Relaxed structures: R-3m PdCoO2(0001) on I4/mmm In(101)

4 cells of PdCoO2(0001) on 3 of In(101), with [11-20] along [1-3-1]; the film is strained by +2.3% and +1.7% in the plane and −0.5% along its normal. The learned potential PET-MAD placed the film on the substrate, for up to three pairs of terminations. DFT then relaxed up to 6 Å on each side of the interface, with the rest of the substrate held and the rest of the film rigid, and the same atoms of each slab alone.

The interface (8 Co, 15 In, 16 O and 8 Pd atoms), relaxed in r2SCAN+rVV10:
47
Lattice="4.9605 2.8819 0 -4.9605 2.8819 0 0 0 35.84" pbc="T T F"
In -1.653 1.05 6.662
In 1.653 1.05 6.662
In 0 3.932 6.662
In 0 0.064 9.37
In -1.653 2.946 9.37
In 1.654 2.946 9.37
In -3.307 1.969 12.001
In 0 1.969 12.001
In 3.307 1.969 12.001
In 1.667 0.977 14.7
In 3.388 3.73 14.68
In 0.095 3.825 14.819
In -1.929 2.547 17.135
In 1.366 2.532 17.525
In -0.287 5.442 17.523
Pd 0.524 1.116 19.601
Pd 3.017 2.548 19.597
Pd -1.923 2.573 19.648
Pd 0.571 4.012 19.59
O 0.553 1.122 21.714
O -1.928 2.562 21.728
O 3.031 2.562 21.712
O 0.552 4 21.713
Co -0.272 2.561 22.65
Co -2.753 4.004 22.649
Co 2.206 4.002 22.648
Co -0.273 5.443 22.647
O -1.097 1.119 23.585
O -3.579 2.562 23.585
O 1.383 2.562 23.585
O -1.096 4.003 23.585
Pd -1.099 1.121 25.574
Pd -3.579 2.562 25.574
Pd 1.381 2.562 25.574
Pd -1.099 4.003 25.574
O -1.101 1.122 27.54
O -3.581 2.563 27.54
O 1.379 2.563 27.54
O -1.101 4.004 27.54
Co 0.555 1.124 28.501
Co -1.925 2.565 28.501
Co 3.035 2.565 28.501
Co 0.555 4.006 28.501
O -0.27 2.566 29.344
O -2.75 4.007 29.344
O 2.21 4.007 29.344
O -0.27 5.448 29.344

The strained slab of R-3m PdCoO2(0001) alone (8 Co, 16 O and 8 Pd atoms), relaxed in r2SCAN+rVV10:
32
Lattice="4.9605 2.8819 0 -4.9605 2.8819 0 0 0 23.04" pbc="T T F"
Pd 0.558 1.126 6.689
Pd -1.923 2.567 6.688
Pd 3.038 2.567 6.689
Pd 0.558 4.008 6.688
O 0.548 1.12 8.718
O -1.932 2.561 8.718
O 3.028 2.561 8.718
O 0.548 4.002 8.718
Co -0.276 2.561 9.652
Co -2.757 4.002 9.652
Co 2.204 4.002 9.652
Co -0.277 5.443 9.652
O -1.101 1.12 10.591
O -3.581 2.56 10.591
O 1.38 2.561 10.591
O -1.101 4.002 10.591
Pd -1.102 1.119 12.588
Pd -3.582 2.56 12.588
Pd 1.378 2.56 12.588
Pd -1.102 4.001 12.588
O -1.104 1.12 14.553
O -3.584 2.561 14.553
O 1.376 2.561 14.553
O -1.104 4.002 14.553
Co 0.552 1.122 15.514
Co -1.928 2.563 15.514
Co 3.032 2.563 15.514
Co 0.552 4.004 15.514
O -0.273 2.564 16.357
O -2.753 4.005 16.357
O 2.207 4.005 16.357
O -0.273 5.446 16.357

The interface (8 Co, 15 In, 16 O and 8 Pd atoms), relaxed in r2SCAN+rVV10:
47
Lattice="4.9605 2.8819 0 -4.9605 2.8819 0 0 0 35.84" pbc="T T F"
In -1.653 1.05 6.597
In 1.653 1.05 6.597
In 0 3.932 6.597
In 0 0.064 9.305
In -1.653 2.946 9.305
In 1.654 2.946 9.305
In -3.307 1.969 11.935
In 0 1.969 11.935
In 3.307 1.969 11.935
In 0.083 3.785 14.614
In 3.366 3.725 14.699
In -3.243 3.761 14.756
In -0.698 2.442 17.366
In -4.021 2.425 17.665
In 2.61 2.424 17.732
O -3.172 3.908 19.535
O 1.788 3.874 19.532
O -0.722 5.332 19.535
O -0.704 2.45 19.577
Co -1.525 1.013 20.533
Co 0.95 2.45 20.534
Co -4.007 2.451 20.547
Co -1.525 3.887 20.535
O 0.13 1.006 21.462
O -2.356 2.45 21.462
O 2.61 2.451 21.458
O 0.132 3.895 21.462
Pd 0.128 1.008 23.454
Pd -2.355 2.45 23.454
Pd 2.607 2.451 23.452
Pd 0.128 3.893 23.454
O 0.123 1.01 25.441
O -2.357 2.451 25.441
O 2.604 2.451 25.441
O 0.123 3.892 25.441
Co -0.702 2.451 26.375
Co -3.182 3.892 26.375
Co 1.779 3.892 26.375
Co -0.702 5.333 26.375
O -1.526 1.01 27.293
O -4.006 2.451 27.293
O 0.954 2.451 27.293
O -1.526 3.892 27.293
Pd -1.517 1.021 29.343
Pd -3.997 2.462 29.343
Pd 0.964 2.462 29.343
Pd -1.517 3.903 29.343

The strained slab of R-3m PdCoO2(0001) alone (8 Co, 16 O and 8 Pd atoms), relaxed in r2SCAN+rVV10:
32
Lattice="4.9605 2.8819 0 -4.9605 2.8819 0 0 0 23.04" pbc="T T F"
O -0.701 2.45 6.668
O -3.181 3.891 6.667
O 1.779 3.891 6.667
O -0.7 5.333 6.667
Co -1.527 1.009 7.526
Co -4.006 2.451 7.527
Co 0.954 2.45 7.526
Co -1.526 3.892 7.526
O 0.129 1.01 8.485
O -2.35 2.451 8.486
O 2.61 2.45 8.486
O 0.13 3.891 8.485
Pd 0.127 1.009 10.461
Pd -2.354 2.45 10.461
Pd 2.607 2.45 10.461
Pd 0.127 3.891 10.461
O 0.125 1.009 12.457
O -2.355 2.45 12.457
O 2.606 2.45 12.457
O 0.125 3.891 12.457
Co -0.699 2.45 13.391
Co -3.18 3.891 13.391
Co 1.781 3.891 13.391
Co -0.7 5.332 13.391
O -1.524 1.009 14.309
O -4.004 2.45 14.309
O 0.957 2.45 14.309
O -1.524 3.891 14.309
Pd -1.515 1.02 16.359
Pd -3.995 2.461 16.359
Pd 0.966 2.461 16.359
Pd -1.515 3.902 16.359
